Relaxed point defects in Sc2Co3Si5 (P4/mnc)

Each is one defect in a periodic cell, named by the atoms that it adds and removes. Nearby atoms may have rearranged, and its site needn't be the most stable one. Unless it was free, the lattice is the bulk crystal's, which may come from another functional.

One interstitial H atom (Co12HSc8Si20), relaxed in PBEsol with the lattice free:
41
Lattice="0 0 5.2336 10.0289 -0.0091 10.4671 -0.0091 10.0374 10.4672" pbc="T T T"
Si 0.005 0 1.411
Si 0.005 0 3.827
Co 1.431 1.228 5.236
Si 0.288 3.193 5.236
Co 0.028 5.038 6.545
Si 3.224 1.788 6.55
Si 5.313 1.822 7.853
Sc 0.677 2.362 7.853
Co 3.788 3.587 7.853
Si 1.849 4.726 7.853
Si 1.735 6.868 9.073
Si 3.224 1.788 9.155
Co 0.028 5.038 9.161
Si 6.848 0.284 10.47
Sc 5.692 2.648 10.47
Sc 2.664 4.279 10.47
H 2.678 6.203 10.47
Co 1.245 8.605 10.47
Si 5.019 5.013 11.679
Si 1.735 6.868 11.866
Sc 7.673 0.668 13.086
Co 6.447 3.777 13.086
Co 3.595 6.263 13.086
Sc 2.358 9.358 13.086
Si 8.234 3.212 14.394
Si 5.019 5.013 14.494
Co 8.798 1.423 15.703
Sc 7.38 5.684 15.703
Sc 4.304 7.367 15.703
Si 3.184 9.748 15.703
Si 8.234 3.212 17.012
Si 6.803 8.231 17.007
Co 5.009 10.028 17.011
Si 8.212 5.296 18.32
Co 6.254 6.44 18.32
Sc 9.308 7.679 18.32
Si 4.725 8.201 18.32
Si 6.803 8.231 19.632
Co 5.009 10.028 19.629
Si 9.745 6.846 20.937
Co 8.598 8.795 20.937
